Relaxed structures: Fm-3m Au(100) on Pm-3m ZrRu(100)

5 cells of Au(100) on 4 of ZrRu(100), with [031] along [010]; the film is strained by +0.1% and +0.1% in the plane and −0.2% along its normal. The learned potential PET-MAD placed the film on the substrate, for up to three pairs of terminations. DFT then relaxed up to 6 Å on each side of the interface, with the rest of the substrate held and the rest of the film rigid, and the same atoms of each slab alone.

The interface (Au30Ru16Zr16), relaxed in r2SCAN+rVV10:
62
Lattice="6.5082 0 0 0 6.5082 0 0 0 38.4" pbc="T T F"
Ru 1.625 1.621 7.34
Ru 4.88 1.621 7.34
Ru 1.625 4.875 7.34
Ru 4.88 4.875 7.34
Zr 3.253 3.247 8.593
Zr 6.507 3.247 8.593
Zr 3.253 6.502 8.593
Zr 6.507 6.502 8.593
Ru 1.626 1.624 10.326
Ru 4.88 1.624 10.326
Ru 1.626 4.878 10.326
Ru 4.88 4.878 10.326
Zr 0 0 11.884
Zr 3.254 0 11.884
Zr 0 3.254 11.884
Zr 3.254 3.254 11.884
Ru 1.627 1.627 13.535
Ru 4.881 4.881 13.535
Ru 4.88 1.627 13.555
Ru 1.627 4.881 13.559
Zr 3.224 0.027 15.158
Zr 0.028 3.227 15.156
Zr 3.28 3.283 15.158
Zr 6.48 6.479 15.157
Ru 1.626 1.627 16.701
Ru 4.881 4.88 16.701
Ru 4.88 1.627 16.845
Ru 1.626 4.881 16.844
Zr 2.926 0.374 18.505
Zr 0.325 2.882 18.501
Zr 3.626 3.582 18.504
Zr 6.135 6.183 18.502
Au 1.625 4.879 20.226
Au 0.379 1.027 20.783
Au 2.889 2.226 20.788
Au 5.483 3.621 20.788
Au 4.283 6.13 20.784
Au 2.292 0.265 22.838
Au 4.888 1.621 22.805
Au 0.974 2.983 22.838
Au 3.528 4.219 22.841
Au 6.246 5.537 22.835
Au 0.332 0.992 24.859
Au 2.935 2.253 24.86
Au 5.517 3.575 24.859
Au 1.632 4.877 24.914
Au 4.257 6.178 24.86
Au 2.283 0.32 26.913
Au 4.886 1.621 26.913
Au 0.981 2.923 26.913
Au 3.585 4.225 26.913
Au 6.188 5.526 26.913
Au 0.325 0.962 28.977
Au 2.928 2.263 28.977
Au 5.531 3.565 28.977
Au 1.627 4.866 28.977
Au 4.23 6.168 28.977
Au 2.278 0.312 31.009
Au 4.881 1.613 31.009
Au 0.976 2.915 31.009
Au 3.579 4.217 31.009
Au 6.183 5.518 31.009

The strained slab of Fm-3m Au(100) alone (Au30), relaxed in r2SCAN+rVV10:
30
Lattice="6.5082 0 0 0 6.5082 0 0 0 24" pbc="T T F"
Au 0.341 0.974 6.942
Au 2.944 2.275 6.942
Au 5.547 3.578 6.942
Au 1.643 4.879 6.942
Au 4.247 6.18 6.942
Au 4.895 1.624 8.95
Au 0.99 2.926 8.95
Au 2.292 0.322 8.95
Au 3.593 4.228 8.95
Au 6.197 5.529 8.95
Au 0.336 0.973 10.991
Au 2.94 2.274 10.991
Au 5.543 3.576 10.991
Au 1.638 4.878 10.991
Au 4.242 6.179 10.991
Au 2.286 0.32 13.03
Au 4.889 1.621 13.03
Au 0.984 2.923 13.03
Au 3.587 4.224 13.03
Au 6.191 5.526 13.03
Au 0.328 0.961 15.093
Au 2.931 2.263 15.093
Au 5.534 3.565 15.093
Au 1.629 4.866 15.093
Au 4.233 6.168 15.093
Au 2.281 0.312 17.125
Au 4.884 1.613 17.125
Au 0.979 2.915 17.125
Au 3.582 4.216 17.125
Au 6.186 5.518 17.125

The interface (Au30Ru16Zr16), relaxed in r2SCAN+rVV10:
62
Lattice="6.5082 0 0 0 6.5082 0 0 0 38.4" pbc="T T F"
Zr 0 0.003 7.399
Zr 3.254 0.003 7.399
Zr 0 3.257 7.399
Zr 3.254 3.257 7.399
Ru 1.626 1.625 8.951
Ru 4.88 1.625 8.951
Ru 1.626 4.879 8.951
Ru 4.88 4.879 8.951
Zr 0.004 0.003 10.644
Zr 3.259 0.003 10.644
Zr 0.004 3.257 10.644
Zr 3.259 3.257 10.644
Ru 1.627 1.627 12.265
Ru 4.881 1.627 12.265
Ru 1.627 4.881 12.265
Ru 4.881 4.881 12.265
Zr 3.253 0 13.923
Zr 6.507 0.001 13.947
Zr 3.253 3.254 13.889
Zr 6.507 3.255 13.92
Ru 1.622 1.62 15.466
Ru 4.887 1.625 15.465
Ru 1.617 4.886 15.465
Ru 4.883 4.891 15.464
Zr 3.252 3.257 17.101
Zr 3.251 0.001 17.207
Zr 6.506 3.256 17.198
Zr 6.505 0.003 17.287
Ru 1.743 1.654 18.535
Ru 4.857 1.754 18.532
Ru 1.643 4.761 18.533
Ru 4.761 4.858 18.53
Au 3.244 3.261 20.466
Au 4.527 0.424 20.751
Au 0.401 1.966 20.753
Au 6.064 4.557 20.768
Au 1.931 6.094 20.757
Au 6.487 0.012 22.828
Au 2.595 1.381 22.751
Au 5.115 2.621 22.754
Au 1.357 3.901 22.754
Au 3.873 5.145 22.755
Au 4.526 0.648 24.813
Au 0.619 1.972 24.812
Au 5.85 4.556 24.812
Au 1.941 5.879 24.812
Au 3.235 3.263 24.852
Au 6.487 0.008 26.865
Au 2.583 1.31 26.865
Au 5.186 2.612 26.865
Au 1.281 3.913 26.865
Au 3.884 5.215 26.865
Au 4.529 0.65 28.928
Au 0.624 1.952 28.928
Au 3.228 3.254 28.928
Au 5.831 4.555 28.928
Au 1.926 5.857 28.928
Au 6.482 0 30.96
Au 2.577 1.302 30.96
Au 5.181 2.604 30.96
Au 1.276 3.905 30.96
Au 3.879 5.207 30.96
